Relaxed structures from a DFT study of interstitial As in GeSi3 (P-4m2)

They can include metastable forms and reference structures, such as a clean host or a free molecule. Learned potentials proposed many of the starting structures, and made any amorphous part.

A periodic cell (AsGe12Si36, net moment 1 μB), relaxed in DD-RSH-CAM:
49
Lattice="-3.8855 -7.7711 -5.4926 3.8855 -7.7711 5.4926 -7.7711 3.8855 5.4926" pbc="T T T"
Si -5.593 -5.789 -2.679
Si -1.946 -11.62 -1.404
Si -5.784 -7.748 -1.383
Si -1.937 -7.747 -1.394
Si -1.923 -3.875 -1.369
Si -5.775 -3.838 -1.379
Ge -3.857 -11.637 0.046
Ge -0.01 -11.63 0.007
Ge -7.723 -7.799 0.045
Ge -3.866 -7.754 0.035
Ge -0.009 -7.742 0.018
Ge -11.624 -3.862 0.018
Ge 0.022 -3.85 0.033
Ge -7.703 -3.809 0.058
Ge -3.854 -3.845 0.051
Si 0.135 -13.568 1.397
Si -3.894 -9.697 1.418
Si -0.073 -9.687 1.429
Si -7.785 -5.809 1.375
Si -3.882 -5.799 1.425
Si -0.015 -5.802 1.424
Si -3.83 -1.895 1.43
Si 0.02 -1.909 1.424
Si -7.745 -1.843 1.401
Si -5.881 -9.786 2.663
Si -5.865 -5.81 2.699
Si -5.816 -1.828 2.685
Si -1.983 -9.672 2.786
Si -9.694 -5.796 2.756
Si -1.946 -5.793 2.782
Si 1.925 -5.794 2.763
Si -9.638 -1.914 2.771
Si -1.902 -1.914 2.782
Si 1.791 -9.689 2.851
Si -5.986 -7.822 3.918
Si -5.97 -3.806 3.93
Si -1.958 -7.718 4.139
Si 1.951 -7.717 4.112
Si -1.942 -3.864 4.135
Si -5.756 -11.57 4.176
Si -5.777 -0.018 4.167
Ge -4.079 -7.861 5.302
Ge -4.066 -3.782 5.317
Ge 0.026 -7.708 5.556
Si -4.651 -5.847 6.474
As -2.392 -5.72 6.499
Si -3.939 -1.998 6.887
Si 0.293 -5.786 7.004
Si -1.445 -5.786 8.579

A periodic cell (AsGe12Si36, charge +1), relaxed in r2SCAN:
49
Lattice="-3.8855 -7.7711 -5.4926 3.8855 -7.7711 5.4926 -7.7711 3.8855 5.4926" pbc="T T T"
Si -1.979 -9.754 -2.751
Si -1.976 -5.868 -2.765
Si -5.762 -5.789 -2.639
Si -1.934 -11.72 -1.456
Si -5.811 -7.785 -1.423
Si -1.97 -7.814 -1.432
Si -1.945 -3.921 -1.444
Si -5.879 -3.849 -1.364
Ge -3.898 -3.849 -0.063
Ge -3.899 -7.787 -0.013
Ge -0.049 -7.817 -0.001
Ge -7.744 -7.733 -0.045
Ge -7.828 -3.892 0.033
Ge -0.02 -3.915 -0.024
Ge -0.113 -0.01 0.054
Si -3.923 -9.764 1.32
Si -0.014 -9.781 1.342
Si -3.968 -5.796 1.294
Si -0.043 -13.579 1.385
Si -0.004 -5.856 1.358
Si -7.8 -5.841 1.408
Si -7.781 -1.96 1.413
Si -0.034 -1.989 1.39
Si -3.904 -2.175 1.621
Si -1.982 -9.844 2.624
Si -2.039 -5.823 2.602
Si -5.817 -9.729 2.724
Si -5.844 -5.834 2.724
Si -5.904 -2.001 2.845
Si -1.893 -2.013 2.828
Si -2.108 -7.863 3.788
Si 2.136 -7.855 3.783
Si -5.779 -7.788 4.049
Si -5.87 -3.952 4.133
Si -1.946 -3.99 4.08
Si -5.831 -0.012 4.103
Si -5.927 -11.602 4.164
As 0.022 -6.999 4.237
Ge -7.752 -7.803 5.423
Ge -3.818 -7.813 5.474
Ge 0.006 -3.966 5.458
Ge -3.881 -3.896 5.473
Ge -0.077 -7.753 6.42
Si -3.837 -5.856 6.83
Si -3.803 -1.905 6.79
Si -0.041 -5.591 7.244
Si -5.8 -5.957 8.106
Si -5.729 -1.923 8.079
Si -2.055 -5.772 8.378

A periodic cell (AsGe12Si36, atomic moments summing to 0.4 μB), relaxed in r2SCAN:
49
Lattice="-3.8855 -7.7711 -5.4926 3.8855 -7.7711 5.4926 -7.7711 3.8855 5.4926" pbc="T T T"
Si -5.866 -5.825 -2.759
Si -5.806 -7.777 -1.455
Si -2.01 -3.894 -1.47
Si -1.947 -11.892 -1.429
Si -5.85 -3.883 -1.42
As -2.031 -9.27 -1.068
Si -1.956 -7.005 -0.997
Ge -0.063 -3.944 -0.073
Ge -0.032 -11.672 0
Ge -7.804 -3.897 -0.028
Ge -3.914 -3.869 0.005
Ge -0.019 -0.032 -0.015
Ge -4.024 -7.614 0.149
Ge 0.061 -7.604 0.164
Si -7.743 -5.878 1.308
Si -0.077 -2.021 1.291
Si -0.063 -13.628 1.366
Si -3.887 -9.7 1.37
Si -0.05 -9.692 1.37
Si -7.77 -1.952 1.357
Si -3.888 -1.934 1.401
Si -3.986 -5.71 1.535
Si 0.023 -5.722 1.529
Si -9.744 -6.349 2.38
Si -9.751 -1.854 2.613
Si -5.836 -9.718 2.731
Si -1.966 -9.708 2.741
Si 1.897 -9.733 2.728
Si -1.929 -1.968 2.74
Si -5.845 -1.938 2.729
Si -5.935 -5.793 2.829
Si -1.97 -5.808 2.781
Si -5.858 -11.663 4.065
Si 1.918 -7.874 4.092
Si -5.865 -7.784 4.087
Si -1.962 -7.767 4.082
Si -1.969 -3.889 4.105
Si -5.901 -3.837 4.111
Si -5.853 -0.012 4.073
Ge -3.861 -0.055 5.43
Ge -3.907 -7.771 5.471
Ge -0.023 -7.772 5.496
Ge -3.926 -3.899 5.487
Ge -0.015 -3.91 5.484
Si -3.923 -5.844 6.885
Si -0.046 -5.836 6.89
Si -3.89 -1.968 6.879
Si -1.984 -5.841 8.236
Si -5.794 -2.101 8.266
